Relaxed crystal structures

Pb2BiAsTe2 (C2/c), relaxed in r2SCAN+rVV10:
{"group": "C2/c", "cell": {"a": 7.783, "b": 13.366, "c": 7.665, "beta": 109.6}, "sites": [["Bi", "4c", 0.25, 0.25, 0], ["Pb", "8f", 0.2151, 0.0736, 0.4956], ["As", "4e", 0, 0.9039, 0.25], ["Te", "4e", 0, 0.2573, 0.25], ["Te", "4e", 0, 0.587, 0.25]]}

BiRhTe (P213), relaxed in r2SCANh:
{"group": "P2_13", "cell": {"a": 6.541}, "sites": [["Bi", "4a", 0.1192, 0.1192, 0.1192], ["Rh", "4a", 0.756, 0.756, 0.756], ["Te", "4a", 0.3764, 0.3764, 0.3764]]}
